Relaxed structures from a DFT study of a Si vacancy near the interface of SiO2 on Si(110)

They can include metastable forms and reference structures, such as a clean host or a free molecule. Learned potentials proposed many of the starting structures, and made any amorphous part.

A periodic cell (H6O73Si151, charge -2), relaxed in HSE06:
230
Lattice="10.8886 0 0 0 11.5491 0 -0.1241 0.8352 31.0585" pbc="T T T"
Si 1.522 4.087 0.546
Si 1.515 0.315 0.641
Si 7.957 6.081 0.646
Si 7.929 2.164 0.658
Si 2.861 6.045 0.693
Si 1.435 7.9 0.682
Si 2.729 9.864 0.744
Si 2.914 2.2 0.802
Si 8.063 9.933 0.815
Si 6.623 0.216 0.864
Si 6.669 4.134 0.871
Si 6.686 8.035 0.872
Si 0.024 4.109 2.446
Si 0.007 0.291 2.503
Si 9.498 2.194 2.455
Si 9.51 6.031 2.461
Si 10.874 7.95 2.557
Si 9.534 9.902 2.629
Si 4.059 6.035 2.715
Si 3.991 9.876 2.727
Si 5.341 0.244 2.791
Si 4.053 2.204 2.82
Si 5.397 4.119 2.803
Si 5.379 7.986 2.79
Si 1.279 0.27 4.519
Si 8.177 2.186 4.466
Si 1.272 4.116 4.494
Si 8.181 6.03 4.473
Si 1.282 7.952 4.543
Si 6.81 0.259 4.6
Si 2.622 2.195 4.638
Si 6.825 4.111 4.618
Si 2.641 6.033 4.576
Si 6.817 7.956 4.618
Si 2.622 9.885 4.602
Si 8.172 9.886 4.569
Si 9.482 2.18 6.431
Si 10.835 4.108 6.449
Si 9.481 6.033 6.445
Si 5.406 0.26 6.497
Si 10.839 0.259 6.466
Si 4.036 2.186 6.515
Si 5.413 4.107 6.503
Si 4.036 6.026 6.484
Si 5.408 7.952 6.509
Si 10.839 7.952 6.485
Si 4.037 9.88 6.49
Si 9.489 9.881 6.508
Si 1.317 0.25 8.391
Si 6.749 0.254 8.42
Si 2.678 2.178 8.431
Si 8.117 2.175 8.358
Si 1.312 4.101 8.388
Si 6.755 4.099 8.42
Si 2.681 6.024 8.414
Si 8.109 6.028 8.373
Si 6.745 7.95 8.442
Si 1.321 7.95 8.406
Si 2.685 9.876 8.421
Si 8.108 9.876 8.417
Si 9.468 2.17 10.283
Si 5.394 4.099 10.338
Si 10.829 4.097 10.316
Si 9.473 6.025 10.293
Si 10.835 7.948 10.326
Si 9.47 9.87 10.335
Si 5.392 11.796 10.343
Si 10.834 11.797 10.309
Si 4.029 2.176 10.355
Si 4.028 6.019 10.35
Si 5.391 7.945 10.375
Si 4.032 9.871 10.356
Si 8.124 2.163 12.217
Si 6.763 4.091 12.242
Si 8.121 6.019 12.22
Si 1.293 11.796 12.246
Si 2.646 2.178 12.26
Si 1.278 4.096 12.265
Si 2.652 6.015 12.268
Si 1.304 7.949 12.259
Si 6.747 7.936 12.309
Si 2.655 9.874 12.27
Si 8.119 9.862 12.271
Si 6.754 11.793 12.255
Si 9.491 6.032 14.132
Si 9.42 2.131 14.162
Si 4.022 2.188 14.164
Si 10.786 4.046 14.184
Si 5.401 4.096 14.16
Si 3.998 6 14.207
Si -0.032 7.949 14.203
Si 5.345 7.946 14.233
Si 4.009 9.877 14.203
Si 9.493 9.878 14.188
Si -0.039 11.812 14.179
Si 5.354 11.804 14.151
Si 6.892 3.983 15.961
Si 8.051 6.049 15.978
Si 6.771 11.881 15.995
Si 2.701 2.114 16.109
Si 2.605 5.904 16.136
Si 1.337 7.931 16.15
Si 2.662 9.877 16.141
Si 8.062 9.931 16.058
Si 1.268 11.78 16.143
Si 8.32 2.096 16.214
Si 1.214 3.953 16.151
Si 6.696 7.99 16.175
Si 9.482 6.268 17.804
Si 5.625 4.034 17.914
Si 10.709 8.219 17.94
Si 9.502 10.251 17.874
Si 5.451 11.763 17.943
Si 4.165 2.177 17.99
Si 4.106 5.875 17.978
Si -0.05 0.641 18.078
Si 10.78 4.332 18.094
Si 5.253 7.912 18.12
Si 3.974 9.95 18.131
O 9.446 3.577 18.744
O 6.754 3.965 19.147
O 8.503 5.981 19.144
H 3.322 2.233 19.223
O 0.979 4.425 19.332
O 8.606 10.184 19.293
O 6.408 11.688 19.294
O 3.26 5.769 19.392
O 0.921 11.63 19.367
Si 8.266 4.412 19.504
O 3.134 10.224 19.547
O 6.041 7.679 19.578
Si 1.941 5.371 20.211
Si 0.31 8.01 20.217
Si 7.471 10.874 20.179
Si 1.775 10.688 20.321
O 1.161 6.697 20.68
O 1.024 9.341 20.817
H 9.886 7.922 20.885
O 8.506 4.18 21.08
Si 6.144 8.213 21.079
O 6.757 9.704 21.056
O 8.075 11.935 21.253
O 2.395 4.575 21.543
O 1.985 11.47 21.736
O 4.682 8.283 21.797
O 7.002 7.232 22.074
O 4.9 3.996 22.303
O 3.047 2.143 22.386
Si 3.308 3.727 22.524
Si 8.781 4.626 22.581
Si 7.673 0.848 22.735
O 6.56 2.01 22.744
O 9.222 6.184 22.753
Si 2.06 0.991 22.923
O 9.962 3.736 23.217
Si 8.129 7.277 23.244
Si 6.075 3.445 23.28
O 0.662 1.66 23.411
O 7.37 4.404 23.372
Si 4.5 8.373 23.392
O 8.46 8.867 23.447
O 8.981 1.314 23.541
O 7.028 11.164 23.527
O 3.295 9.354 23.775
Si 10.179 2.306 23.933
H 0.459 9.626 23.915
O 4.125 6.908 23.996
O 2.957 4.077 24.078
O 5.876 8.915 24.065
Si 7.272 9.727 24.173
O 2.649 11.807 24.252
O 0.868 9.867 24.747
O 5.402 3.347 24.767
O 7.852 6.831 24.804
Si 2.431 10.287 24.766
Si 3.958 3.829 25.328
O 10.1 2.542 25.549
Si 3.617 6.713 25.522
O 2.014 6.926 25.638
O 7.646 9.978 25.728
O 10.282 7.114 25.939
O 9.02 4.865 26.128
O 4.059 5.261 26.085
Si 8.798 6.464 26.065
H 6.649 0.725 26.257
O 3.359 2.7 26.308
O 2.92 10.093 26.303
O 4.354 7.864 26.37
Si 9.464 3.438 26.734
Si 0.812 7.051 26.705
Si 6.805 10.91 26.761
O 5.372 10.244 26.993
Si 4.096 9.293 27.072
O 8.156 2.788 27.449
O 8.103 7.029 27.413
O 1.42 1.323 27.578
Si 2.697 2.301 27.713
O 0.9 5.803 27.71
O 1.024 8.329 27.658
O 10.511 3.609 27.959
O 7.536 10.93 28.2
O 9.918 12.046 28.377
O 2.208 3.655 28.457
O 9.715 9.452 28.519
O 3.767 1.503 28.631
Si 0.823 4.478 28.593
O 3.87 8.905 28.631
O 7.384 4.951 28.722
Si 7.47 3.357 28.803
Si 7.406 6.548 28.782
Si 0.392 9.194 28.844
Si 0.599 12.132 28.755
O 5.948 2.845 28.894
O 5.893 7.126 28.871
O 1.157 10.621 28.911
Si 8.965 10.836 28.892
Si 4.755 7.991 29.639
Si 4.813 2.066 29.722
O 8.314 2.927 30.127
O 8.276 6.985 30.09
O 0.737 1.33 30.183
O 0.586 4.832 30.153
O 0.514 8.521 30.303
O 3.75 7.006 30.44
O 8.83 10.903 30.493
O 5.522 0.898 30.578
O 3.998 3.035 30.723
O 5.521 8.982 30.652
H 3.543 10.699 30.659
H 5.591 5.02 30.794

A periodic cell (H6O73Si151, charge +2), relaxed in HSE06:
230
Lattice="10.8886 0 0 0 11.5491 0 -0.1241 0.8352 31.0585" pbc="T T T"
Si 1.527 0.324 0.632
Si 1.551 4.094 0.557
Si 7.958 6.099 0.639
Si 7.936 2.184 0.666
Si 2.878 6.06 0.681
Si 1.452 7.911 0.682
Si 2.741 9.876 0.737
Si 2.93 2.204 0.811
Si 8.076 9.943 0.807
Si 6.646 0.229 0.873
Si 6.677 4.152 0.874
Si 6.687 8.053 0.852
Si 0.019 0.303 2.506
Si 9.516 2.209 2.468
Si 0.038 4.125 2.452
Si 9.523 6.047 2.455
Si -0.001 7.962 2.558
Si 9.55 9.912 2.626
Si 4.078 6.049 2.71
Si 4.005 9.891 2.723
Si 5.359 0.254 2.801
Si 4.073 2.212 2.829
Si 5.408 4.131 2.808
Si 5.391 8.001 2.784
Si 1.296 0.283 4.523
Si 8.192 2.2 4.481
Si 1.291 4.132 4.496
Si 8.195 6.044 4.465
Si 1.302 7.966 4.539
Si 6.832 0.272 4.605
Si 2.635 2.208 4.64
Si 6.844 4.125 4.618
Si 2.658 6.047 4.571
Si 6.835 7.971 4.611
Si 2.637 9.9 4.599
Si 8.189 9.899 4.567
Si 9.501 6.049 6.434
Si 5.425 0.276 6.493
Si 10.856 0.271 6.476
Si 4.056 2.2 6.513
Si 9.508 2.196 6.451
Si 5.429 4.119 6.498
Si 10.853 4.126 6.454
Si 4.057 6.04 6.478
Si 5.423 7.967 6.502
Si 10.857 7.966 6.477
Si 4.059 9.897 6.483
Si 9.509 9.894 6.505
Si 1.34 0.266 8.404
Si 6.773 0.27 8.416
Si 2.697 2.193 8.428
Si 8.131 2.194 8.383
Si 1.336 4.117 8.391
Si 6.775 4.119 8.413
Si 2.701 6.04 8.408
Si 8.127 6.046 8.356
Si 1.344 7.967 8.393
Si 6.765 7.966 8.434
Si 2.703 9.892 8.41
Si 8.126 9.89 8.413
Si 9.512 2.188 10.311
Si -0.029 4.123 10.327
Si 5.409 4.115 10.323
Si 4.051 6.04 10.343
Si 9.502 6.044 10.266
Si -0.029 7.968 10.31
Si 4.054 9.887 10.341
Si 9.488 9.884 10.332
Si -0.03 11.801 10.338
Si 5.405 11.814 10.327
Si 4.046 2.192 10.353
Si 5.412 7.963 10.367
Si 8.107 2.175 12.227
Si 6.782 4.125 12.229
Si 8.153 6.042 12.188
Si 1.324 7.971 12.243
Si 6.769 11.793 12.241
Si 2.654 2.189 12.254
Si 1.313 4.126 12.28
Si 2.68 6.047 12.259
Si 6.773 7.948 12.299
Si 2.692 9.884 12.26
Si 8.142 9.874 12.27
Si 1.32 11.801 12.281
Si 9.569 2.162 14.135
Si 5.332 4.114 14.073
Si 9.529 6.068 14.087
Si 5.355 11.816 14.111
Si 4.008 2.186 14.163
Si -0.032 4.112 14.238
Si 3.978 6.036 14.227
Si 5.406 7.943 14.24
Si 0.002 7.98 14.191
Si 4.051 9.857 14.191
Si 9.505 9.886 14.196
Si 0.022 11.775 14.261
Si 7.862 2.21 15.664
Si 8.002 6.071 15.851
Si 6.673 4.16 15.994
Si 2.765 2.167 16.149
Si 1.353 7.929 16.128
Si 2.76 9.826 16.148
Si 8.147 9.978 16.112
Si 6.694 11.803 16.051
Si 1.219 3.968 16.248
Si 2.611 5.908 16.175
Si 1.441 11.757 16.183
Si 6.696 8.071 16.251
Si 9.085 6.686 17.73
Si 10.766 8.223 17.948
Si 5.564 4.097 18.041
Si 9.514 10.262 18.017
Si 5.452 11.791 18.042
Si 4.174 2.198 18.072
Si 4.027 5.912 18.056
Si 5.253 7.909 18.213
Si 4.007 9.952 18.164
Si 0.093 3.435 18.337
Si 0.428 11.791 18.325
O 9.37 3.763 18.409
O 0.18 1.845 18.643
O 6.805 4.087 19.141
O 8.557 6.096 19.129
H 3.303 2.235 19.282
O 6.484 11.72 19.306
Si 8.335 4.495 19.446
O 3.067 5.763 19.369
O 8.61 10.175 19.378
O 0.856 4.302 19.466
O 3.081 10.301 19.486
O 6.08 7.636 19.61
Si 1.65 10.726 20.159
Si 1.826 5.317 20.29
Si 0.218 7.983 20.267
Si 7.458 10.869 20.278
O 0.993 6.634 20.692
O 0.986 9.341 20.677
H 9.774 7.988 20.875
O 8.751 4.217 20.951
O 6.678 9.694 21.046
Si 6.119 8.177 21.136
O 8.091 11.918 21.315
O 1.708 11.659 21.462
O 2.357 4.608 21.609
O 4.637 8.207 21.779
O 7.005 7.202 22.075
O 4.853 3.951 22.25
O 2.96 2.135 22.286
Si 3.275 3.691 22.549
Si 8.821 4.639 22.521
O 6.531 1.999 22.711
O 9.236 6.202 22.693
Si 7.643 0.842 22.804
Si 1.947 0.995 22.813
Si 6.056 3.449 23.224
O 9.933 3.731 23.22
O 7.344 4.422 23.15
Si 8.134 7.259 23.262
O 0.601 1.671 23.385
Si 4.44 8.31 23.391
O 8.408 8.857 23.439
O 6.974 11.141 23.532
O 8.926 1.332 23.611
O 3.19 9.246 23.717
Si 10.146 2.312 23.975
O 4.11 6.841 23.994
O 5.821 8.895 24.014
O 2.604 11.709 24.025
O 2.963 3.995 24.104
Si 7.216 9.701 24.188
O 0.768 10.02 24.576
O 5.445 3.402 24.73
Si 2.361 10.244 24.685
O 7.886 6.78 24.799
H 0.325 9.223 24.865
Si 3.993 3.807 25.351
Si 3.621 6.695 25.541
O 10.117 2.551 25.574
O 2.017 6.92 25.663
O 7.595 9.935 25.732
O 10.307 7.151 25.935
O 4.056 5.242 26.099
Si 8.832 6.462 26.085
O 9.082 4.872 26.151
O 2.898 10.069 26.209
H 6.709 0.73 26.252
O 3.437 2.657 26.326
O 4.369 7.879 26.33
Si 0.823 7.031 26.744
Si 9.484 3.438 26.774
Si 6.794 10.913 26.768
Si 4.082 9.312 27.029
O 5.326 10.306 26.953
O 8.121 7.038 27.412
O 8.158 2.805 27.461
O 1.44 1.321 27.576
Si 2.726 2.286 27.725
O 0.876 5.786 27.735
O 1.034 8.331 27.665
O 10.529 3.576 27.999
O 7.532 10.9 28.202
O 2.236 3.656 28.44
O 9.923 12.045 28.368
O 9.725 9.451 28.519
Si 0.842 4.453 28.615
O 3.87 8.919 28.591
O 3.773 1.489 28.666
O 7.375 4.966 28.726
Si 7.471 3.372 28.815
Si 7.408 6.563 28.78
Si 0.604 12.136 28.751
O 5.957 2.844 28.91
O 5.902 7.155 28.857
Si 0.4 9.201 28.854
O 1.166 10.626 28.917
Si 8.97 10.835 28.887
Si 4.755 8.017 29.613
Si 4.826 2.066 29.741
O 8.323 2.954 30.141
O 8.28 6.997 30.09
O 0.74 1.336 30.184
O 0.615 4.814 30.174
O 0.521 8.526 30.315
O 3.752 7.033 30.426
O 8.841 10.913 30.491
O 5.534 0.902 30.606
O 5.514 9.004 30.643
O 4.018 3.043 30.745
H 3.569 10.708 30.664
H 5.582 5.036 30.811

A periodic cell (H6O73Si151), relaxed in HSE06:
230
Lattice="10.8886 0 0 0 11.5491 0 -0.1241 0.8352 31.0585" pbc="T T T"
Si 1.519 0.314 0.64
Si 1.532 4.09 0.556
Si 7.952 6.088 0.646
Si 7.927 2.171 0.677
Si 2.869 6.051 0.684
Si 1.443 7.902 0.679
Si 2.735 9.865 0.743
Si 2.914 2.2 0.818
Si 8.068 9.932 0.809
Si 6.632 0.216 0.873
Si 6.67 4.14 0.882
Si 6.68 8.041 0.859
Si 0.012 0.284 2.505
Si 9.508 2.191 2.471
Si 0.031 4.108 2.455
Si 9.516 6.029 2.46
Si -0.006 7.944 2.556
Si 9.541 9.893 2.627
Si 4.069 6.031 2.712
Si 4 9.871 2.726
Si 5.352 0.237 2.802
Si 4.065 2.196 2.83
Si 5.403 4.115 2.815
Si 5.386 7.981 2.788
Si 1.294 0.258 4.516
Si 8.188 2.176 4.483
Si 1.288 4.106 4.498
Si 8.193 6.02 4.473
Si 1.297 7.941 4.54
Si 6.825 0.247 4.607
Si 2.635 2.184 4.645
Si 6.839 4.101 4.625
Si 2.655 6.023 4.575
Si 6.83 7.945 4.612
Si 2.635 9.873 4.601
Si 8.184 9.874 4.569
Si 9.502 2.164 6.449
Si 9.501 6.016 6.442
Si 5.426 0.242 6.503
Si 10.854 0.24 6.46
Si 4.056 2.169 6.519
Si 5.432 4.089 6.511
Si 10.853 4.093 6.455
Si 4.056 6.008 6.483
Si 5.425 7.933 6.505
Si 10.857 7.934 6.483
Si 4.058 9.863 6.484
Si 9.507 9.861 6.505
Si 1.343 0.226 8.376
Si 6.778 0.23 8.425
Si 2.698 2.156 8.432
Si 8.138 2.156 8.385
Si 1.333 4.079 8.393
Si 6.779 4.079 8.428
Si 2.704 5.999 8.416
Si 8.136 6.005 8.37
Si 1.346 7.925 8.399
Si 6.771 7.922 8.434
Si 8.133 9.847 8.418
Si 2.707 9.851 8.411
Si 9.502 2.142 10.313
Si -0.033 4.072 10.324
Si 5.42 4.068 10.344
Si 9.501 6 10.291
Si -0.009 7.912 10.33
Si 4.069 9.836 10.334
Si 9.502 9.832 10.334
Si -0.029 11.764 10.291
Si 5.416 11.769 10.341
Si 4.055 2.148 10.353
Si 4.055 5.984 10.351
Si 5.419 7.909 10.362
Si 8.14 2.13 12.247
Si 6.792 4.06 12.25
Si 8.144 5.99 12.216
Si 2.707 9.832 12.247
Si 1.353 11.745 12.191
Si 2.68 2.146 12.261
Si 1.307 4.06 12.275
Si 2.708 5.952 12.287
Si 1.359 7.896 12.263
Si 6.761 7.902 12.302
Si 8.138 9.824 12.26
Si 6.78 11.758 12.253
Si 9.499 5.995 14.132
Si -0.005 11.743 14.087
Si 9.511 2.081 14.166
Si 4.055 2.157 14.172
Si -0.057 4.033 14.215
Si 5.504 4.008 14.214
Si 4.059 5.921 14.236
Si -0.006 7.894 14.181
Si 5.343 7.895 14.217
Si 9.508 9.812 14.177
Si 4.042 9.857 14.189
Si 5.405 11.788 14.161
Si 8.053 5.998 15.976
Si 7.995 9.78 16.001
Si 1.345 11.817 16
Si 2.759 2.154 16.136
Si 7.017 3.876 16.062
Si 1.352 7.902 16.118
Si 2.662 9.854 16.1
Si 6.789 11.769 16.054
Si 1.263 3.977 16.187
Si 2.67 5.897 16.167
Si 6.613 7.891 16.184
Si 8.474 1.889 16.262
Si 10.615 11.923 17.684
Si 9.455 6.258 17.787
Si 10.739 8.15 17.916
Si 9.331 10.012 17.861
Si 4.197 2.171 18.034
Si 5.702 3.993 17.971
Si 4.16 5.839 18.024
Si 5.436 11.737 17.983
Si -0.056 4.425 18.127
Si 3.866 10.001 18.118
Si 5.191 7.928 18.175
O 9.53 3.544 18.702
O 8.524 5.925 19.14
O 0.546 11.903 19.147
O 6.833 3.878 19.195
H 3.341 2.225 19.255
O 8.561 10.136 19.315
O 2.819 10.476 19.327
O 6.392 11.65 19.318
O 0.937 4.635 19.414
O 3.361 5.637 19.443
Si 8.346 4.353 19.528
O 6.044 7.718 19.582
Si 1.474 10.955 20.119
Si 0.327 8.089 20.19
Si 7.442 10.848 20.233
Si 2.002 5.494 20.281
O 1.415 6.959 20.632
O 0.746 9.598 20.616
H 9.951 7.81 20.885
O 8.649 4.136 21.082
Si 6.109 8.201 21.113
O 6.721 9.695 21.102
O 8.074 11.928 21.256
O 1.727 11.746 21.495
O 2.338 4.713 21.644
O 4.627 8.259 21.771
O 6.959 7.214 22.09
O 2.966 2.225 22.339
O 4.853 4.032 22.294
Si 3.265 3.792 22.564
Si 8.79 4.649 22.593
Si 7.643 0.881 22.734
O 6.526 2.038 22.681
O 9.201 6.219 22.716
Si 1.961 1.07 22.832
Si 6.045 3.469 23.247
O 9.946 3.802 23.311
O 7.337 4.435 23.292
Si 8.099 7.282 23.259
O 0.613 1.716 23.44
Si 4.437 8.357 23.377
O 8.398 8.881 23.431
O 8.938 1.379 23.529
O 6.998 11.195 23.518
O 3.181 9.288 23.714
Si 10.136 2.348 23.984
O 4.118 6.887 23.992
O 5.804 8.96 24.018
H 0.303 9.697 24.003
O 2.596 11.747 24.04
O 2.948 4.084 24.127
Si 7.212 9.748 24.162
O 5.407 3.36 24.744
Si 2.375 10.28 24.703
O 7.854 6.824 24.809
O 0.807 9.898 24.791
Si 3.978 3.837 25.358
Si 3.623 6.716 25.532
O 10.064 2.525 25.594
O 2.019 6.907 25.652
O 7.594 9.977 25.711
O 10.285 7.111 25.939
O 9.011 4.865 26.144
O 4.094 5.274 26.102
Si 8.802 6.464 26.079
O 2.929 10.134 26.223
H 6.683 0.752 26.266
O 3.396 2.699 26.333
O 4.351 7.905 26.334
Si 0.814 7.051 26.715
Si 9.447 3.444 26.774
Si 6.796 10.931 26.765
Si 4.082 9.333 27.041
O 5.345 10.303 26.988
O 8.102 7.039 27.417
O 8.138 2.797 27.48
O 1.423 1.336 27.579
O 1.038 8.341 27.647
Si 2.703 2.309 27.731
O 0.884 5.815 27.735
O 10.504 3.614 27.986
O 7.541 10.913 28.194
O 9.921 12.049 28.377
O 2.209 3.668 28.459
O 9.727 9.452 28.518
Si 0.82 4.484 28.61
O 3.861 8.928 28.6
O 3.758 1.505 28.659
O 7.366 4.965 28.738
Si 7.456 3.372 28.83
Si 7.395 6.563 28.784
Si 0.405 9.201 28.838
Si 0.602 12.138 28.753
O 5.94 2.852 28.921
O 5.887 7.15 28.859
O 1.167 10.629 28.907
Si 8.971 10.833 28.888
Si 4.743 8.016 29.617
Si 4.808 2.067 29.744
O 8.311 2.947 30.149
O 8.267 6.996 30.094
O 0.739 1.331 30.187
O 0.589 4.83 30.173
O 0.529 8.525 30.299
O 3.74 7.029 30.423
O 8.833 10.904 30.491
O 5.519 0.899 30.6
O 5.509 8.995 30.646
O 3.999 3.04 30.748
H 3.554 10.699 30.662
H 5.579 5.021 30.816
